Relaxed surfaces of ZrPt3 (P63/mmc)

Miller indices refer to the conventional cell with roughly a = 5.7 Å, c = 4.6 Å. A slab's termination, or an adsorbate's site, needn't be the most stable one. Unless it was free, the lattice is the bulk crystal's, which may come from another functional.

A (0001) slab (12 Pt and 4 Zr atoms), relaxed in RPBE:
16
Lattice="5.7584 0 0 -2.8792 4.987 0 0 0 22.05" pbc="T T F"
Pt 1.482 0.856 7.502
Pt 4.276 0.856 7.502
Pt 2.879 3.276 7.502
Zr 0 3.325 7.643
Zr 2.879 1.662 9.809
Pt 0 1.644 9.855
Pt -1.455 4.165 9.855
Pt 1.455 4.165 9.855
Pt 1.424 0.822 12.195
Pt 4.335 0.822 12.195
Zr 0 3.325 12.241
Pt 2.879 3.343 12.195
Zr 2.879 1.662 14.407
Pt 0 1.711 14.548
Pt -1.397 4.131 14.548
Pt 1.397 4.131 14.548

A (0001) slab with O added as an adsorbate (1 O, 12 Pt and 4 Zr atoms), relaxed in RPBE with the first 8 atoms held:
17
Lattice="5.7584 0 0 -2.8792 4.987 0 0 0 22.05" pbc="T T F"
Pt 1.482 0.856 6.252
Pt 4.276 0.856 6.252
Pt 2.879 3.276 6.252
Zr 0 3.325 6.393
Pt 0 1.644 8.605
Zr 2.879 1.662 8.559
Pt -1.455 4.165 8.605
Pt 1.455 4.165 8.605
Pt 1.46 0.838 10.924
Zr -0.002 3.326 10.942
Pt 2.883 3.304 10.924
Pt 4.41 0.778 10.997
Pt -1.45 4.162 13.202
Pt -0.104 1.684 13.276
Zr 2.814 1.7 13.31
Pt 1.369 4.235 13.276
O 1.446 2.49 14.572

A (0001) slab with O added as an adsorbate (1 O, 12 Pt and 4 Zr atoms), relaxed in RPBE with the first 8 atoms held:
17
Lattice="5.7584 0 0 -2.8792 4.987 0 0 0 22.05" pbc="T T F"
Pt 1.482 0.856 6.252
Pt 4.276 0.856 6.252
Pt 2.879 3.276 6.252
Zr 0 3.325 6.393
Pt 0 1.644 8.605
Zr 2.879 1.662 8.559
Pt -1.455 4.165 8.605
Pt 1.455 4.165 8.605
Pt 2.879 3.298 10.914
Pt 1.404 0.81 10.954
Pt 4.355 0.81 10.954
Zr 0 3.379 10.963
Pt 0 1.846 13.219
Zr 2.879 1.729 13.326
Pt -1.463 4.328 13.276
Pt 1.463 4.328 13.276
O 2.879 3.201 14.635

A (0001) slab with O added as an adsorbate (1 O, 12 Pt and 4 Zr atoms), relaxed in RPBE with the first 8 atoms held:
17
Lattice="5.7584 0 0 -2.8792 4.987 0 0 0 22.05" pbc="T T F"
Pt 1.482 0.856 6.252
Pt 4.276 0.856 6.252
Pt 2.879 3.276 6.252
Zr 0 3.325 6.393
Pt 0 1.644 8.605
Zr 2.879 1.662 8.559
Pt -1.455 4.165 8.605
Pt 1.455 4.165 8.605
Pt 1.431 0.83 10.936
Pt 4.332 0.824 10.938
Pt 2.876 3.332 10.936
Zr -0.005 3.327 10.955
Pt -0.013 1.692 13.215
Pt -1.423 4.146 13.21
Pt 1.407 4.152 13.215
Zr 2.861 1.673 13.723
O 2.75 1.737 15.482

A (0001) slab with CO added as an adsorbate (1 C, 1 O, 12 Pt and 4 Zr atoms), relaxed in RPBE with the first 8 atoms held:
18
Lattice="5.7584 0 0 -2.8792 4.987 0 0 0 22.05" pbc="T T F"
Pt 1.482 0.856 6.252
Pt 4.276 0.856 6.252
Pt 2.879 3.276 6.252
Zr 0 3.325 6.393
Pt 0 1.644 8.605
Zr 2.879 1.662 8.559
Pt -1.455 4.165 8.605
Pt 1.455 4.165 8.605
Zr -0.002 3.326 10.929
Pt 1.43 0.836 10.955
Pt 4.362 0.806 11.007
Pt 2.87 3.33 10.955
Zr 2.906 1.647 13.169
Pt -1.444 4.158 13.259
Pt 0.002 1.678 13.388
Pt 1.427 4.146 13.388
C 0.719 2.909 14.864
O 0.714 2.913 16.05

A (0001) slab with CO added as an adsorbate (1 C, 1 O, 12 Pt and 4 Zr atoms), relaxed in RPBE with the first 8 atoms held:
18
Lattice="5.7584 0 0 -2.8792 4.987 0 0 0 22.05" pbc="T T F"
Pt 1.482 0.856 6.252
Pt 4.276 0.856 6.252
Pt 2.879 3.276 6.252
Zr 0 3.325 6.393
Pt 0 1.644 8.605
Zr 2.879 1.662 8.559
Pt -1.455 4.165 8.605
Pt 1.455 4.165 8.605
Pt 4.302 0.841 10.935
Zr -0.016 3.334 10.934
Pt 1.399 0.811 10.997
Pt 2.877 3.371 10.997
Zr 2.807 1.703 13.16
Pt -0.115 1.776 13.256
Pt 1.283 4.199 13.256
Pt -1.624 4.261 13.495
C -1.569 4.23 15.364
O -1.51 4.191 16.521

A (0001) slab with CO added as an adsorbate (1 C, 1 O, 12 Pt and 4 Zr atoms), relaxed in RPBE with the first 8 atoms held:
18
Lattice="5.7584 0 0 -2.8792 4.987 0 0 0 22.05" pbc="T T F"
Pt 1.482 0.856 6.252
Pt 4.276 0.856 6.252
Pt 2.879 3.276 6.252
Zr 0 3.325 6.393
Pt 0 1.644 8.605
Zr 2.879 1.662 8.559
Pt -1.455 4.165 8.605
Pt 1.455 4.165 8.605
Zr 0 3.325 10.923
Pt 1.423 0.822 10.978
Pt 4.335 0.822 10.978
Pt 2.879 3.343 10.978
Zr 2.879 1.662 13.156
Pt 0 1.681 13.373
Pt -1.423 4.146 13.373
Pt 1.423 4.146 13.373
C 0.002 3.325 14.753
O 0.001 3.325 15.948
